Relaxed structures from a DFT study of these cases:
- tetraisopropoxohafnium adsorbed on bare TiN(100)
- the reaction Hf(OiPr)4 → C12H27HfO4* + H* (by C-H scission, with the H going to the surface's N; Hf(OiPr)4 = tetraisopropoxohafnium) on bare TiN(100)
- the reaction Hf(OiPr)4 → C12H27HfO4* + H* (by C-H scission, on the surface's metal atoms; Hf(OiPr)4 = tetraisopropoxohafnium) on bare TiN(100)
- the reaction Hf(OiPr)4 → Hf(OiPr)3* + OiPr* (Hf(OiPr)4 = tetraisopropoxohafnium) on bare TiN(100)

They can include metastable forms and reference structures, such as a clean host or a free molecule. Learned potentials proposed many of the starting structures, and made any amorphous part.

A slab (C12H28HfN80O4Ti80), relaxed in r2SCAN+rVV10 with the first 80 atoms held:
205
Lattice="13.3585 0 0 0 13.3585 0 0 0 30" pbc="T T F"
N 0 0 6
N 6.679 0 6
Ti 4.676 0.668 6
Ti 11.355 0.668 6
N 2.672 1.336 6
N 9.351 1.336 6
Ti 0.668 2.004 6
Ti 7.347 2.004 6
N 5.343 2.672 6
N 12.023 2.672 6
Ti 3.34 3.34 6
Ti 10.019 3.34 6
N 1.336 4.008 6
N 8.015 4.008 6
Ti 6.011 4.676 6
Ti 12.691 4.676 6
N 4.008 5.343 6
N 10.687 5.343 6
Ti 2.004 6.011 6
Ti 8.683 6.011 6
N 0 6.679 6
N 6.679 6.679 6
Ti 4.676 7.347 6
Ti 11.355 7.347 6
N 2.672 8.015 6
N 9.351 8.015 6
Ti 0.668 8.683 6
Ti 7.347 8.683 6
N 5.343 9.351 6
N 12.023 9.351 6
Ti 3.34 10.019 6
Ti 10.019 10.019 6
N 1.336 10.687 6
N 8.015 10.687 6
Ti 6.011 11.355 6
Ti 12.691 11.355 6
N 4.008 12.023 6
N 10.687 12.023 6
Ti 2.004 12.691 6
Ti 8.683 12.691 6
Ti 0 0 8.112
Ti 6.679 0 8.112
N 4.676 0.668 8.112
N 11.355 0.668 8.112
Ti 2.672 1.336 8.112
Ti 9.351 1.336 8.112
N 0.668 2.004 8.112
N 7.347 2.004 8.112
Ti 5.343 2.672 8.112
Ti 12.023 2.672 8.112
N 3.34 3.34 8.112
N 10.019 3.34 8.112
Ti 1.336 4.008 8.112
Ti 8.015 4.008 8.112
N 6.011 4.676 8.112
N 12.691 4.676 8.112
Ti 4.008 5.343 8.112
Ti 10.687 5.343 8.112
N 2.004 6.011 8.112
N 8.683 6.011 8.112
Ti 0 6.679 8.112
Ti 6.679 6.679 8.112
N 4.676 7.347 8.112
N 11.355 7.347 8.112
Ti 2.672 8.015 8.112
Ti 9.351 8.015 8.112
N 0.668 8.683 8.112
N 7.347 8.683 8.112
Ti 5.343 9.351 8.112
Ti 12.023 9.351 8.112
N 3.34 10.019 8.112
N 10.019 10.019 8.112
Ti 1.336 10.687 8.112
Ti 8.015 10.687 8.112
N 6.011 11.355 8.112
N 12.691 11.355 8.112
Ti 4.008 12.023 8.112
Ti 10.687 12.023 8.112
N 2.004 12.691 8.112
N 8.683 12.691 8.112
N 6.677 0.003 10.232
Ti 4.649 0.656 10.234
Ti 11.377 0.662 10.238
N 9.351 1.336 10.234
Ti 0.681 1.98 10.232
Ti 7.337 2.01 10.218
N 5.341 2.67 10.232
N 12.023 2.672 10.238
Ti 3.336 3.319 10.24
Ti 10.009 3.347 10.219
N 1.334 4.005 10.235
N 8.013 4.008 10.235
Ti 6.018 4.679 10.225
Ti 12.687 4.671 10.213
N 4.009 5.342 10.233
N 10.687 5.342 10.235
Ti 2.004 6.011 10.212
Ti 8.683 6.012 10.221
N 0 6.682 10.234
N 6.68 6.68 10.235
Ti 11.348 7.343 10.225
Ti 4.68 7.352 10.213
N 2.674 8.017 10.235
N 9.353 8.016 10.235
Ti 0.671 8.705 10.24
Ti 7.356 8.676 10.219
N 5.343 9.352 10.238
N 12.025 9.352 10.232
Ti 3.327 10.044 10.232
Ti 10.03 10.016 10.218
N 8.015 10.685 10.234
Ti 5.99 11.361 10.237
Ti 12.716 11.366 10.234
N 10.69 12.022 10.233
Ti 8.683 12.69 10.21
N 0.005 -0.001 10.259
N 2.67 1.333 10.258
N 1.337 10.691 10.258
N 4.003 12.023 10.259
Ti 2.003 12.691 10.377
Ti 6.707 0.019 12.221
Ti 9.357 1.338 12.223
Ti 5.364 2.677 12.234
Ti 12.013 2.699 12.225
Ti 1.315 4.031 12.226
Ti 8.015 4.005 12.232
Ti 4.007 5.34 12.222
Ti 10.688 5.346 12.231
Ti 0.001 6.684 12.222
Ti 6.68 6.677 12.231
Ti 2.691 7.992 12.226
Ti 9.35 8.018 12.232
Ti 5.352 9.324 12.226
Ti 12.003 9.346 12.234
Ti 8.009 10.685 12.224
Ti 10.66 12.005 12.221
N 4.703 0.679 12.341
N 12.664 11.344 12.341
Ti 13.238 0.034 12.367
N 11.317 0.684 12.382
Ti 2.705 1.453 12.366
N 0.649 2.032 12.358
N 7.355 2.008 12.388
N 10.014 3.349 12.388
N 3.347 3.379 12.374
N 6.019 4.681 12.39
N 12.684 4.682 12.388
N 2.004 6.011 12.389
N 8.683 6.012 12.387
N 4.682 7.341 12.387
N 11.348 7.342 12.389
N 0.66 8.644 12.375
N 7.353 8.674 12.388
N 3.359 9.991 12.357
N 10.012 10.015 12.387
Ti 1.304 10.569 12.365
N 6.049 11.339 12.382
Ti 4.131 11.992 12.365
N 8.684 12.691 12.387
N 2.005 12.691 12.455
Hf 2.007 12.689 14.434
O 2.658 1.299 14.54
H 4.852 3.159 14.548
O 1.353 10.722 14.539
H 12.506 8.879 14.556
O 3.986 12.078 14.55
O 0.027 13.303 14.551
H 10.743 0.217 14.741
H 6.636 11.888 14.734
H 2.572 3.993 14.846
H 1.418 8.021 14.834
H 5.222 1.44 14.91
H 12.152 10.598 14.934
H 12.663 1.753 15.185
H 4.766 10.286 15.162
C 4.74 2.346 15.277
C 12.631 9.686 15.29
C 12.692 0.702 15.524
C 4.704 11.331 15.513
C 3.264 2.085 15.555
C 0.753 9.934 15.556
C 11.272 0.19 15.695
C 2.488 3.379 15.748
C 1.522 8.634 15.734
C 6.108 11.886 15.688
H 1.431 3.178 15.934
H 2.584 8.827 15.902
H 11.287 12.519 16.063
H 6.061 12.909 16.071
H 5.25 2.676 16.185
H 12.128 9.352 16.201
H 10.723 0.805 16.412
H 6.678 11.278 16.395
H 3.213 1.506 16.494
H 0.817 10.507 16.497
H 2.89 3.952 16.587
H 1.131 8.063 16.58
H 1.115 0.997 16.731
H 2.936 10.965 16.719
C 0.092 0.628 16.843
C 3.946 11.365 16.835
H 3.886 12.399 17.194
H 0.119 12.947 17.19
H 12.97 1.227 17.62
H 4.449 10.774 17.603

A slab (C12H28HfN80O4Ti80), relaxed in r2SCAN+rVV10 with the first 80 atoms held:
205
Lattice="13.3585 0 0 0 13.3585 0 0 0 30" pbc="T T F"
N 0 0 6
N 6.679 0 6
Ti 4.676 0.668 6
Ti 11.355 0.668 6
N 2.672 1.336 6
N 9.351 1.336 6
Ti 0.668 2.004 6
Ti 7.347 2.004 6
N 5.343 2.672 6
N 12.023 2.672 6
Ti 3.34 3.34 6
Ti 10.019 3.34 6
N 1.336 4.008 6
N 8.015 4.008 6
Ti 6.011 4.676 6
Ti 12.691 4.676 6
N 4.008 5.343 6
N 10.687 5.343 6
Ti 2.004 6.011 6
Ti 8.683 6.011 6
N 0 6.679 6
N 6.679 6.679 6
Ti 4.676 7.347 6
Ti 11.355 7.347 6
N 2.672 8.015 6
N 9.351 8.015 6
Ti 0.668 8.683 6
Ti 7.347 8.683 6
N 5.343 9.351 6
N 12.023 9.351 6
Ti 3.34 10.019 6
Ti 10.019 10.019 6
N 1.336 10.687 6
N 8.015 10.687 6
Ti 6.011 11.355 6
Ti 12.691 11.355 6
N 4.008 12.023 6
N 10.687 12.023 6
Ti 2.004 12.691 6
Ti 8.683 12.691 6
Ti 0 0 8.112
Ti 6.679 0 8.112
N 4.676 0.668 8.112
N 11.355 0.668 8.112
Ti 2.672 1.336 8.112
Ti 9.351 1.336 8.112
N 0.668 2.004 8.112
N 7.347 2.004 8.112
Ti 5.343 2.672 8.112
Ti 12.023 2.672 8.112
N 3.34 3.34 8.112
N 10.019 3.34 8.112
Ti 1.336 4.008 8.112
Ti 8.015 4.008 8.112
N 6.011 4.676 8.112
N 12.691 4.676 8.112
Ti 4.008 5.343 8.112
Ti 10.687 5.343 8.112
N 2.004 6.011 8.112
N 8.683 6.011 8.112
Ti 0 6.679 8.112
Ti 6.679 6.679 8.112
N 4.676 7.347 8.112
N 11.355 7.347 8.112
Ti 2.672 8.015 8.112
Ti 9.351 8.015 8.112
N 0.668 8.683 8.112
N 7.347 8.683 8.112
Ti 5.343 9.351 8.112
Ti 12.023 9.351 8.112
N 3.34 10.019 8.112
N 10.019 10.019 8.112
Ti 1.336 10.687 8.112
Ti 8.015 10.687 8.112
N 6.011 11.355 8.112
N 12.691 11.355 8.112
Ti 4.008 12.023 8.112
Ti 10.687 12.023 8.112
N 2.004 12.691 8.112
N 8.683 12.691 8.112
N 0.001 -0.001 10.247
N 6.682 -0.001 10.236
Ti 4.677 0.667 10.217
N 2.667 1.339 10.235
Ti 0.641 1.995 10.228
Ti 7.34 2.008 10.215
N 5.339 2.673 10.234
Ti 3.341 3.342 10.222
Ti 10.036 3.331 10.22
N 1.336 4.006 10.24
N 8.015 4.007 10.235
Ti 6.004 4.68 10.222
Ti 12.685 4.656 10.234
N 4.006 5.345 10.236
N 10.686 5.343 10.23
Ti 2.009 6.018 10.221
Ti 8.679 6.008 10.218
N 0 6.677 10.238
N 6.679 6.681 10.237
Ti 4.675 7.348 10.224
Ti 11.353 7.346 10.218
N 2.672 8.017 10.235
N 9.35 8.019 10.233
Ti 0.67 8.686 10.219
Ti 7.343 8.684 10.227
N 5.345 9.352 10.236
N 12.024 9.353 10.236
Ti 3.346 10.013 10.223
Ti 10.024 10.041 10.235
N 1.333 10.688 10.237
N 8.016 10.686 10.231
Ti 6.018 11.353 10.218
Ti 12.673 11.377 10.229
N 4.004 12.022 10.238
Ti 1.982 12.698 10.232
Ti 8.701 12.685 10.227
N 9.357 1.333 10.261
N 12.018 2.667 10.26
N 10.687 12.031 10.263
Ti 11.374 0.661 10.376
Ti 2.692 1.351 12.221
Ti 5.346 2.673 12.231
Ti 1.35 4.012 12.229
Ti 8.004 4.021 12.225
Ti 4.008 5.345 12.234
Ti 10.67 5.36 12.222
Ti -0.001 6.675 12.229
Ti 6.682 6.68 12.233
Ti 2.668 8.014 12.233
Ti 9.35 8.018 12.221
Ti 12.037 9.335 12.229
Ti 5.34 9.352 12.234
Ti 1.343 10.669 12.223
Ti 7.998 10.69 12.235
Ti 4.009 12.023 12.228
Ti 6.661 13.353 12.229
Ti 9.278 1.357 12.255
N 9.992 3.36 12.34
Ti 0.063 13.339 12.347
N 4.673 0.67 12.392
N 0.691 2.024 12.354
N 7.339 2.008 12.394
Ti 12.038 2.745 12.362
N 3.343 3.345 12.39
N 6.008 4.681 12.39
N 12.699 4.697 12.378
N 2.008 6.014 12.389
N 8.677 6.015 12.388
N 4.675 7.349 12.388
N 11.353 7.347 12.388
N 0.671 8.678 12.39
N 7.342 8.679 12.389
N 3.341 10.015 12.392
N 10.009 9.994 12.363
N 12.703 11.327 12.351
N 6.005 11.355 12.389
Ti 10.657 11.943 12.374
N 2.031 12.68 12.359
N 8.655 12.691 12.354
N 11.346 0.669 12.523
O 0.074 0.023 14.488
O 11.808 2.673 14.511
O 10.651 12.109 14.505
H 11.596 4.7 14.574
H 8.508 10.225 14.563
Hf 11.534 0.625 14.685
H 10.801 9.332 14.676
H 2.064 13.088 14.736
H 9.372 3.611 14.944
H 8.144 11.873 15.17
C 11.49 3.844 15.261
C 8.691 10.949 15.368
C 1.18 13.194 15.377
H 0.881 11.062 15.468
C 10.181 11.226 15.52
C 11.002 9.946 15.558
H 12.068 10.177 15.597
H 1.454 1.951 15.652
C 10.059 3.806 15.771
H 0.153 4.085 15.97
H 9.794 4.764 16.225
C 0.982 11.907 16.154
C 1.343 1.053 16.264
H 8.293 10.496 16.28
C 12.5 4.031 16.377
H 10.743 9.356 16.441
H 9.936 3.021 16.517
H 10.328 11.751 16.47
O 11.051 0.716 16.574
H 1.833 11.718 16.811
H 0.076 11.968 16.764
H 2.227 0.949 16.897
H 0.468 1.179 16.906
H 12.297 4.953 16.926
H 12.45 3.191 17.074
H 8.554 1.252 17.243
H 8.861 12.924 17.679
C 9.08 0.602 17.945
C 10.58 0.858 17.888
H 10.764 1.896 18.209
H 11.182 12.249 18.545
H 12.423 0.136 18.757
C 11.352 13.294 18.82
H 8.694 0.79 18.949
H 11.034 0.074 19.855

A slab (C12H28HfN80O4Ti80), relaxed in r2SCAN+rVV10 with the first 80 atoms held:
205
Lattice="13.3585 0 0 0 13.3585 0 0 0 30" pbc="T T F"
N 0 0 6
N 6.679 0 6
Ti 4.676 0.668 6
Ti 11.355 0.668 6
N 2.672 1.336 6
N 9.351 1.336 6
Ti 0.668 2.004 6
Ti 7.347 2.004 6
N 5.343 2.672 6
N 12.023 2.672 6
Ti 3.34 3.34 6
Ti 10.019 3.34 6
N 1.336 4.008 6
N 8.015 4.008 6
Ti 6.011 4.676 6
Ti 12.691 4.676 6
N 4.008 5.343 6
N 10.687 5.343 6
Ti 2.004 6.011 6
Ti 8.683 6.011 6
N 0 6.679 6
N 6.679 6.679 6
Ti 4.676 7.347 6
Ti 11.355 7.347 6
N 2.672 8.015 6
N 9.351 8.015 6
Ti 0.668 8.683 6
Ti 7.347 8.683 6
N 5.343 9.351 6
N 12.023 9.351 6
Ti 3.34 10.019 6
Ti 10.019 10.019 6
N 1.336 10.687 6
N 8.015 10.687 6
Ti 6.011 11.355 6
Ti 12.691 11.355 6
N 4.008 12.023 6
N 10.687 12.023 6
Ti 2.004 12.691 6
Ti 8.683 12.691 6
Ti 0 0 8.112
Ti 6.679 0 8.112
N 4.676 0.668 8.112
N 11.355 0.668 8.112
Ti 2.672 1.336 8.112
Ti 9.351 1.336 8.112
N 0.668 2.004 8.112
N 7.347 2.004 8.112
Ti 5.343 2.672 8.112
Ti 12.023 2.672 8.112
N 3.34 3.34 8.112
N 10.019 3.34 8.112
Ti 1.336 4.008 8.112
Ti 8.015 4.008 8.112
N 6.011 4.676 8.112
N 12.691 4.676 8.112
Ti 4.008 5.343 8.112
Ti 10.687 5.343 8.112
N 2.004 6.011 8.112
N 8.683 6.011 8.112
Ti 0 6.679 8.112
Ti 6.679 6.679 8.112
N 4.676 7.347 8.112
N 11.355 7.347 8.112
Ti 2.672 8.015 8.112
Ti 9.351 8.015 8.112
N 0.668 8.683 8.112
N 7.347 8.683 8.112
Ti 5.343 9.351 8.112
Ti 12.023 9.351 8.112
N 3.34 10.019 8.112
N 10.019 10.019 8.112
Ti 1.336 10.687 8.112
Ti 8.015 10.687 8.112
N 6.011 11.355 8.112
N 12.691 11.355 8.112
Ti 4.008 12.023 8.112
Ti 10.687 12.023 8.112
N 2.004 12.691 8.112
N 8.683 12.691 8.112
Ti 4.675 0.668 10.211
N 2.669 1.338 10.233
Ti 0.642 1.991 10.233
Ti 7.369 1.997 10.237
N 5.344 2.673 10.234
Ti 3.33 3.343 10.218
Ti 10.033 3.316 10.232
N 1.334 4.006 10.233
N 8.015 4.007 10.238
Ti 6.002 4.683 10.22
Ti 12.687 4.653 10.239
N 4.006 5.343 10.235
N 10.685 5.341 10.234
Ti 2.012 6.016 10.225
Ti 8.68 6.007 10.213
N 0.001 6.677 10.233
N 6.679 6.679 10.235
Ti 4.676 7.347 10.22
Ti 11.355 7.347 10.213
N 2.673 8.016 10.234
N 9.35 8.017 10.233
Ti 0.673 8.687 10.213
Ti 7.341 8.679 10.225
N 5.346 9.351 10.235
N 12.025 9.354 10.235
Ti 3.348 10.011 10.219
Ti 10.022 10.041 10.239
N 1.336 10.688 10.238
N 8.018 10.688 10.232
Ti 6.022 11.351 10.219
Ti 12.678 11.38 10.232
N 4.007 12.021 10.234
Ti 1.982 12.698 10.237
Ti 8.709 12.702 10.233
N 6.682 13.357 10.231
N 13.354 0.001 10.259
N 9.355 1.335 10.259
N 12.021 2.668 10.258
N 10.689 12.027 10.258
Ti 11.355 0.669 10.38
Ti 2.698 1.355 12.223
Ti 5.35 2.674 12.224
Ti 1.356 4.013 12.233
Ti 8.006 4.034 12.226
Ti 4.008 5.34 12.233
Ti 10.667 5.366 12.225
Ti 0 6.675 12.221
Ti 6.68 6.681 12.231
Ti 2.672 8.014 12.231
Ti 9.352 8.019 12.221
Ti 12.044 9.328 12.226
Ti 5.343 9.354 12.232
Ti 1.345 10.661 12.226
Ti 7.994 10.681 12.235
Ti 4.002 12.02 12.223
Ti 6.653 13.34 12.221
N 0.695 2.017 12.343
N 8.656 12.679 12.34
N 4.675 0.668 12.387
Ti 9.231 1.368 12.365
N 7.31 2.02 12.383
Ti 12.056 2.788 12.366
N 3.347 3.344 12.388
N 9.999 3.368 12.356
N 6.007 4.685 12.389
N 12.699 4.715 12.373
N 2.011 6.017 12.39
N 8.677 6.018 12.387
N 4.676 7.347 12.386
N 11.355 7.347 12.388
N 0.675 8.677 12.387
N 7.34 8.678 12.389
N 3.345 10.01 12.388
N 10.012 9.979 12.373
N 12.71 11.327 12.358
N 6.004 11.351 12.388
Ti 10.654 11.906 12.366
N 2.041 12.675 12.382
Ti 0.12 13.327 12.367
N 11.353 0.669 12.456
Hf 11.348 0.669 14.436
O 13.329 0.057 14.549
O 9.369 1.281 14.55
O 11.997 2.638 14.537
H 8.531 10.165 14.544
O 10.703 12.056 14.539
H 0.835 4.483 14.573
H 6.716 1.313 14.722
H 2.608 13.183 14.729
H 11.929 5.355 14.801
H 10.813 9.36 14.846
H 8.139 11.881 14.897
H 1.186 2.779 15.007
H 8.486 3.027 15.154
H 0.712 11.616 15.186
C 0.691 3.696 15.326
C 8.632 10.983 15.27
C 8.608 1.988 15.509
C 0.673 12.668 15.523
C 12.565 3.444 15.556
C 10.104 11.262 15.551
C 7.235 1.356 15.681
C 11.784 4.742 15.696
C 10.894 9.977 15.746
C 2.09 13.193 15.689
H 10.717 4.546 15.815
H 11.949 10.188 15.93
H 7.336 0.343 16.08
H 2.07 0.859 16.07
H 1.167 4.056 16.241
H 8.122 10.652 16.179
H 6.622 1.94 16.373
H 2.654 12.573 16.392
H 12.478 2.884 16.504
H 10.146 11.842 16.49
H 12.134 5.315 16.558
H 10.499 9.402 16.588
H 10.341 2.476 16.719
H 12.258 12.349 16.733
C 9.363 2.002 16.831
C 13.273 12.741 16.842
H 13.224 0.425 17.176
H 9.501 0.972 17.183
H 8.815 2.546 17.604
H 0.407 12.163 17.627

A slab (C12H28HfN80O4Ti80), relaxed in r2SCAN+rVV10 with the first 80 atoms held:
205
Lattice="13.3585 0 0 0 13.3585 0 0 0 30" pbc="T T F"
N 0 0 6
N 6.679 0 6
Ti 4.676 0.668 6
Ti 11.355 0.668 6
N 2.672 1.336 6
N 9.351 1.336 6
Ti 0.668 2.004 6
Ti 7.347 2.004 6
N 5.343 2.672 6
N 12.023 2.672 6
Ti 3.34 3.34 6
Ti 10.019 3.34 6
N 1.336 4.008 6
N 8.015 4.008 6
Ti 6.011 4.676 6
Ti 12.691 4.676 6
N 4.008 5.343 6
N 10.687 5.343 6
Ti 2.004 6.011 6
Ti 8.683 6.011 6
N 0 6.679 6
N 6.679 6.679 6
Ti 4.676 7.347 6
Ti 11.355 7.347 6
N 2.672 8.015 6
N 9.351 8.015 6
Ti 0.668 8.683 6
Ti 7.347 8.683 6
N 5.343 9.351 6
N 12.023 9.351 6
Ti 3.34 10.019 6
Ti 10.019 10.019 6
N 1.336 10.687 6
N 8.015 10.687 6
Ti 6.011 11.355 6
Ti 12.691 11.355 6
N 4.008 12.023 6
N 10.687 12.023 6
Ti 2.004 12.691 6
Ti 8.683 12.691 6
Ti 0 0 8.112
Ti 6.679 0 8.112
N 4.676 0.668 8.112
N 11.355 0.668 8.112
Ti 2.672 1.336 8.112
Ti 9.351 1.336 8.112
N 0.668 2.004 8.112
N 7.347 2.004 8.112
Ti 5.343 2.672 8.112
Ti 12.023 2.672 8.112
N 3.34 3.34 8.112
N 10.019 3.34 8.112
Ti 1.336 4.008 8.112
Ti 8.015 4.008 8.112
N 6.011 4.676 8.112
N 12.691 4.676 8.112
Ti 4.008 5.343 8.112
Ti 10.687 5.343 8.112
N 2.004 6.011 8.112
N 8.683 6.011 8.112
Ti 0 6.679 8.112
Ti 6.679 6.679 8.112
N 4.676 7.347 8.112
N 11.355 7.347 8.112
Ti 2.672 8.015 8.112
Ti 9.351 8.015 8.112
N 0.668 8.683 8.112
N 7.347 8.683 8.112
Ti 5.343 9.351 8.112
Ti 12.023 9.351 8.112
N 3.34 10.019 8.112
N 10.019 10.019 8.112
Ti 1.336 10.687 8.112
Ti 8.015 10.687 8.112
N 6.011 11.355 8.112
N 12.691 11.355 8.112
Ti 4.008 12.023 8.112
Ti 10.687 12.023 8.112
N 2.004 12.691 8.112
N 8.683 12.691 8.112
N 6.681 0.001 10.238
Ti 11.368 0.642 10.226
Ti 4.665 0.673 10.223
N 2.669 1.333 10.231
N 9.352 1.336 10.238
Ti 0.666 1.978 10.237
Ti 7.339 2.011 10.221
N 5.34 2.671 10.235
N 12.021 2.668 10.238
Ti 3.344 3.343 10.228
Ti 10.014 3.341 10.218
N 1.335 4.004 10.237
N 8.013 4.007 10.235
Ti 6.009 4.673 10.223
Ti 12.691 4.676 10.215
N 4.007 5.344 10.237
N 10.685 5.338 10.234
Ti 2.007 6.018 10.218
Ti 8.676 6.005 10.223
N 0.001 6.681 10.233
N 6.677 6.678 10.237
Ti 4.675 7.344 10.228
Ti 11.35 7.34 10.215
N 2.673 8.015 10.23
N 9.352 8.016 10.236
Ti 0.673 8.701 10.227
Ti 7.353 8.68 10.218
N 5.341 9.351 10.234
Ti 3.316 10.022 10.236
Ti 10.028 10.039 10.225
N 8.016 10.685 10.23
Ti 6.017 11.352 10.215
N 4.008 12.023 10.235
Ti 1.98 12.678 10.23
Ti 8.705 12.683 10.235
N 0.001 -0.001 10.257
N 12.024 9.357 10.256
N 1.329 10.688 10.265
N 10.694 12.022 10.258
Ti 12.697 11.371 10.387
Ti 2.687 1.339 12.235
Ti 9.346 1.356 12.225
Ti 5.343 2.668 12.233
Ti 12.008 2.691 12.225
Ti 1.332 4.009 12.224
Ti 8.014 4.008 12.233
Ti 4.004 5.344 12.234
Ti 10.684 5.345 12.229
Ti 0.007 6.656 12.222
Ti 6.68 6.679 12.233
Ti 2.666 7.996 12.236
Ti 9.334 8.004 12.228
Ti 5.339 9.348 12.223
Ti 8.002 10.671 12.227
Ti 4.031 12.037 12.223
Ti 6.685 13.357 12.228
N 11.34 0.697 12.347
Ti 11.994 9.261 12.253
N 2.034 12.697 12.34
Ti 0.025 0.069 12.373
N 4.683 0.67 12.391
N 0.668 2.036 12.362
N 7.344 2.009 12.389
N 3.342 3.344 12.39
N 10.013 3.343 12.387
N 6.01 4.675 12.387
N 12.687 4.674 12.39
N 2.003 6.004 12.388
N 8.676 6.007 12.391
N 4.679 7.341 12.389
N 11.349 7.334 12.387
N 0.665 8.654 12.354
N 7.344 8.676 12.387
N 3.372 10.009 12.369
N 10.003 9.994 12.356
Ti 1.436 10.659 12.384
N 6.013 11.354 12.386
Ti 10.603 12.051 12.368
N 8.656 12.698 12.377
N 12.687 11.341 12.509
H 2.084 1.964 14.454
O 1.308 10.691 14.503
O 10.712 12.042 14.489
O 0.042 13.334 14.52
H 3.06 8.416 14.555
Hf 12.693 11.411 14.605
H 8.541 10.526 14.695
H 4.01 10.703 14.786
H 8.947 13.001 14.823
H 2.587 0.299 14.893
H 1.344 8.124 14.994
C 2.039 1.184 15.222
H 12.048 7.757 15.188
C 2.277 8.595 15.306
C 9.61 12.301 15.35
C 0.593 0.812 15.532
C 2.082 10.088 15.534
H 13.343 1.727 15.566
C 8.84 11.022 15.626
C 3.415 10.802 15.698
H 10.533 8.258 15.94
H 3.271 11.862 15.91
H 2.534 1.592 16.106
C 11.563 7.955 16.147
O 12.359 10.222 16.125
H 2.625 8.112 16.222
H 9.472 10.317 16.169
H 7.94 11.225 16.21
H 10.65 0.506 16.406
H 1.511 10.205 16.466
H 3.984 10.364 16.522
C 10.091 12.953 16.633
H 11.543 7.027 16.724
C 0.505 0.101 16.875
C 12.297 9.054 16.9
H 1.142 12.569 16.874
H 13.326 8.707 17.09
H 12.838 13.155 17.094
H 10.735 12.265 17.188
H 9.245 13.219 17.271
H 0.84 0.753 17.683
H 10.612 9.678 18.097
C 11.649 9.365 18.241
H 12.186 10.174 18.74
H 11.658 8.487 18.891
